Relaxed surfaces of Y3GeN2 (P63/mmc)

Miller indices refer to the conventional cell with roughly a = 3.5 Å, c = 20.0 Å. A slab's termination, or an adsorbate's site, needn't be the most stable one. Unless it was free, the lattice is the bulk crystal's, which may come from another functional.

A (10-14) slab (8 Ge, 16 N and 24 Y atoms), relaxed in r2SCAN with the first 15 atoms held:
48
Lattice="3.5006 0 0 0 23.3444 0 0 0 25.4194" pbc="T T F"
Y 0 16.815 10.861
Y 1.75 11.378 11.104
N 0 6.235 11.525
N 1.75 9.235 12.167
Y 0 4.092 12.588
Y 1.75 22 12.831
N 0 20.383 13.03
Ge 0 1.112 13.141
Y 1.75 6.948 13.141
Ge 0 12.784 13.141
Y 1.75 18.62 13.141
N 0 16.857 13.252
Y 1.75 15.24 13.452
Y 0 9.803 13.695
N 1.75 4.66 14.116
Y 1.75 1.559 7.603
N 0 0.014 7.891
Y 1.75 9.736 8.085
Ge 0 15.615 8.15
Y 1.75 21.642 8.097
N 0 19.906 8.203
Y 0 12.72 8.272
Y 1.75 18.346 8.3
Ge 0 3.706 8.574
N 1.75 7.936 9.225
N 0 10.725 9.529
Y 1.75 5.775 9.834
Ge 1.75 14.499 10.044
Y 0 0.262 10.266
Ge 1.75 2.751 10.356
N 1.75 21.922 10.418
Y 0 8.492 10.605
N 1.75 18.416 10.642
Y 0 20.161 10.596
N 0 7.772 14.718
Y 1.75 2.504 15.153
Ge 1.75 11.43 15.517
N 1.75 18.74 15.509
Y 0 20.381 15.469
Y 0 17.093 15.623
N 1.75 15.294 15.755
Ge 1.75 22.798 15.92
Y 0 13.756 16.047
Y 0 5.283 16.072
Y 1.75 8.204 16.245
N 0 2.817 16.494
N 1.75 6.287 16.924
Y 0 1.101 17.697

A (10-17) slab (10 Ge, 20 N and 30 Y atoms), relaxed in r2SCAN with the first 23 atoms held:
60
Lattice="3.5006 0 0 1.7503 29.1249 0 0 0 25.3531" pbc="T T F"
N 1.75 19.808 10.799
Ge 3.501 10.247 10.955
Y 3.501 21.42 11.039
N 3.501 4.878 11.145
Y 3.501 2.413 11.474
N 1.75 29.073 11.803
Y 1.75 12.531 11.909
Ge 1.75 23.704 11.993
N 3.501 14.143 12.149
Y 1.75 26.725 12.255
Y 1.75 15.871 12.512
Y 1.75 5.017 12.769
N 3.501 17.599 12.876
Ge 1.75 8.038 13.031
Y 1.75 19.211 13.115
N 1.75 2.669 13.222
Y 1.75 0.204 13.55
N 3.501 26.864 13.879
Y 3.501 10.322 13.986
Ge 3.501 21.496 14.069
N 1.75 11.934 14.225
Y 3.501 24.516 14.332
Y 3.501 13.662 14.589
Y 1.75 17.024 7.814
N 3.501 4.011 8.016
N 3.501 18.532 8.145
Y 3.501 2.014 8.161
Y 1.75 9.158 8.533
Y 1.75 20.237 8.48
Ge 1.75 26.693 8.581
N 3.501 21.962 8.78
Y 1.75 23.593 8.874
Ge 1.75 12.023 9.048
Y 1.75 4.792 9.106
N 1.75 7.184 9.338
N 1.75 1.912 9.672
Y 3.501 14.635 9.799
N 1.75 16.312 10.023
Ge 3.501 25.574 10.194
Y 3.501 28.793 10.201
Y 3.501 18.02 10.486
Y 3.501 7.199 10.711
Y 3.501 2.884 14.898
Ge 3.501 6.068 14.909
N 1.75 15.397 15.036
Y 3.501 17.065 15.231
N 3.501 0.522 15.419
Y 1.75 27.154 15.542
Ge 1.75 19.611 16.008
N 1.75 24.757 16.016
Y 1.75 8.122 16.137
N 3.501 9.75 16.247
Ge 1.75 4.995 16.477
Y 1.75 22.428 16.521
Y 1.75 11.465 16.565
N 3.501 13.171 16.908
Y 1.75 0.423 16.968
N 3.501 27.395 17.077
Y 1.75 14.688 17.239
Y 3.501 25.289 17.633

A (1 0 -1 10) slab (14 Ge, 28 N and 42 Y atoms), relaxed in r2SCAN with the first 28 atoms held:
84
Lattice="3.5006 0 0 0 36.2904 0 0 0 26.5648" pbc="T T F"
Ge 1.75 16.238 11.317
Ge 0 34.383 11.317
N 1.75 4.259 11.495
Y 1.75 11.619 11.651
Y 0 5.899 12.15
Y 1.75 19.169 12.094
N 1.75 21.56 12.051
Y 1.75 24.044 12.15
N 1.75 26.529 12.249
Y 1.75 28.92 12.206
Y 1.75 0.179 12.649
N 1.75 7.54 12.805
Ge 0 13.706 12.983
Ge 1.75 31.851 12.983
N 0 1.726 13.162
Y 0 9.087 13.317
N 0 19.027 13.717
Y 1.75 3.367 13.816
Y 0 16.636 13.76
Y 0 21.512 13.816
N 0 23.997 13.916
Y 0 26.388 13.873
Y 0 33.937 14.316
N 0 5.007 14.471
Ge 1.75 11.173 14.65
Ge 0 29.318 14.65
N 1.75 35.484 14.828
Y 1.75 6.554 14.984
Y 0 7.838 7.713
Ge 0 2.864 8.082
N 0 15.579 8.152
Y 1.75 16.822 8.238
N 1.75 9.186 8.262
Ge 1.75 20.171 8.462
Y 1.75 24.476 8.726
Y 1.75 28.822 8.842
Y 0 10.902 8.907
Ge 1.75 1.108 8.958
N 1.75 26.63 9
Y 1.75 34.166 9.044
N 1.75 32.018 9.144
Y 1.75 5.106 9.254
N 1.75 12.384 9.505
Y 0 14.148 9.71
Ge 0 18.861 9.676
N 0 6.766 9.76
N 0 24.133 10.224
Y 0 21.716 10.425
N 0 29.027 10.358
Y 0 31.516 10.378
Y 1.75 8.355 10.518
Y 0 26.567 10.532
Y 0 2.708 11.028
N 0 10.04 11.113
Y 1.75 14.07 15.334
N 1.75 16.456 15.303
Y 0 0.866 15.455
Y 1.75 18.965 15.475
Y 1.75 23.859 15.54
N 1.75 21.433 15.733
Y 1.75 31.394 15.905
N 1.75 2.524 16.209
Ge 1.75 26.7 16.348
N 0 32.936 16.567
Y 0 4.127 16.708
Ge 0 8.289 16.755
Y 0 11.434 17.057
N 0 13.897 17.112
Y 0 16.359 17.096
Y 1.75 34.646 17.148
N 0 18.846 17.317
Y 0 21.227 17.304
Y 0 28.733 17.546
Ge 0 25.322 17.581
N 0 0.048 17.679
Ge 1.75 6.61 17.987
N 1.75 30.356 18.021
Y 1.75 1.415 18.263
N 1.75 11.487 18.479
Y 1.75 13.895 18.617
N 1.75 16.289 18.586
Y 0 31.866 18.656
Y 1.75 18.457 18.857
Y 1.75 9.403 19.153

A (10-19) slab (12 Ge, 24 N and 36 Y atoms), relaxed in r2SCAN with the first 26 atoms held:
72
Lattice="3.5006 0 0 1.7503 33.7989 0 0 0 25.5881" pbc="T T F"
Ge 1.75 21.066 10.781
Y 1.75 28.904 11.228
Ge 3.501 2.943 11.676
N 3.501 30.575 11.801
Y 3.501 15.654 11.939
Y 3.501 23.216 12.009
N 3.501 8.295 12.146
Y 3.501 10.781 12.123
N 3.501 13.268 12.1
Y 1.75 32.145 12.237
Y 3.501 5.908 12.307
N 1.75 24.786 12.445
Ge 3.501 18.619 12.57
Y 3.501 26.457 13.018
Ge 1.75 0.496 13.465
N 1.75 28.128 13.591
Y 1.75 13.206 13.728
Y 1.75 20.768 13.798
N 1.75 5.847 13.936
Y 1.75 8.334 13.912
N 1.75 10.82 13.889
Y 3.501 29.698 14.026
Y 1.75 3.461 14.096
N 3.501 22.339 14.234
Ge 1.75 16.172 14.36
Y 1.75 24.01 14.807
Y 3.501 0.182 7.784
Y 3.501 20.167 8.197
N 1.75 1.719 8.328
Y 3.501 28.183 8.471
Ge 3.501 6.575 8.576
Y 3.501 3.384 8.683
Y 3.501 11.076 8.67
Y 3.501 15.609 8.652
N 3.501 18.024 8.749
N 3.501 13.233 8.843
N 1.75 29.592 8.986
Ge 3.501 22.969 9.108
Y 3.501 31.301 9.438
N 1.75 33.041 9.943
Ge 1.75 5.324 9.994
N 1.75 10.756 10.171
N 1.75 15.675 10.168
Y 1.75 18.09 10.153
Y 1.75 25.567 10.167
Y 1.75 13.248 10.336
Y 1.75 0.82 10.506
Y 1.75 8.324 10.472
N 3.501 27.193 10.579
Y 3.501 10.707 15.528
N 3.501 25.714 15.464
Y 3.501 5.828 15.704
Ge 1.75 31.552 15.674
N 3.501 3.371 15.848
Y 3.501 18.326 15.837
Y 3.501 0.904 15.876
N 3.501 8.301 15.851
Y 1.75 27.355 15.876
N 1.75 20.092 15.981
Ge 3.501 13.565 16.202
Y 3.501 21.587 16.519
Ge 3.501 29.908 17.021
N 1.75 23.33 17.067
N 1.75 5.836 17.198
N 1.75 1.02 17.291
Y 1.75 3.432 17.364
Y 1.75 8.002 17.351
Ge 1.75 12.272 17.42
Y 1.75 15.722 17.443
N 3.501 16.965 17.465
Y 3.501 24.726 17.565
Y 3.501 32.753 18.035

A (1 0 -1 11) slab (14 Ge, 28 N and 42 Y atoms), relaxed in r2SCAN with the first 33 atoms held:
84
Lattice="3.5006 0 0 1.7503 38.8588 0 0 0 25.9403" pbc="T T F"
Y 3.501 20.898 11.022
N 3.501 23.288 11.082
N 3.501 9.249 11.233
N 1.75 3.425 11.341
Y 3.501 25.767 11.287
N 3.501 28.245 11.493
Y 3.501 30.635 11.552
Ge 1.75 15.401 11.676
Y 1.75 10.772 11.812
Y 3.501 5.036 12.065
Y 3.501 38.159 12.319
Ge 3.501 33.53 12.454
Y 1.75 18.296 12.578
N 1.75 20.687 12.638
N 1.75 6.647 12.79
Y 1.75 23.165 12.843
N 3.501 0.824 12.897
N 1.75 25.643 13.049
Y 1.75 28.034 13.109
Ge 3.501 12.8 13.233
Y 3.501 8.171 13.368
Y 1.75 2.435 13.622
Y 1.75 35.557 13.875
Ge 1.75 30.928 14.011
Y 3.501 15.694 14.134
N 3.501 18.085 14.194
N 3.501 4.045 14.346
Y 3.501 20.563 14.4
N 3.501 37.081 14.453
N 3.501 23.041 14.605
Y 3.501 25.432 14.665
Ge 1.75 10.198 14.789
Y 1.75 5.569 14.924
Y 3.501 7.172 7.72
Ge 3.501 2.211 7.859
Y 3.501 26.278 7.924
N 3.501 28.448 8.247
Y 3.501 30.624 8.19
N 1.75 8.495 8.33
N 3.501 14.879 8.51
Ge 1.75 0.436 8.645
Y 1.75 16.12 8.63
N 3.501 33.986 8.673
Y 3.501 36.119 8.74
Y 3.501 10.183 9.042
Ge 1.75 19.579 8.96
Y 1.75 4.377 9.141
Y 1.75 23.533 9.421
N 1.75 25.903 9.477
N 3.501 6.017 9.725
N 1.75 11.628 9.706
N 1.75 30.819 9.707
Y 1.75 28.327 9.792
Y 1.75 33.335 9.822
Y 3.501 13.385 10.008
Ge 3.501 18.15 10.056
Y 1.75 7.566 10.543
Y 3.501 1.899 10.806
Ge 1.75 36.144 11.02
Y 1.75 38.72 15.149
Y 3.501 32.939 15.363
Ge 3.501 28.263 15.565
Y 1.75 13.012 15.878
Y 1.75 18.005 15.902
N 1.75 1.444 15.97
N 1.75 15.513 15.996
N 1.75 34.453 16.094
N 1.75 20.426 16.214
Y 1.75 22.785 16.274
Y 3.501 3.066 16.544
Y 3.501 36.126 16.737
Ge 1.75 26.851 16.777
Y 1.75 30.209 16.897
Ge 3.501 7.023 17.098
Y 3.501 10.268 17.054
N 3.501 12.409 17.066
N 1.75 37.804 17.344
N 3.501 17.875 17.442
N 3.501 31.81 17.431
Y 3.501 15.687 17.484
Y 3.501 20.047 17.77
Ge 1.75 5.228 17.854
Y 1.75 0.273 17.97
Y 1.75 33.296 18.132
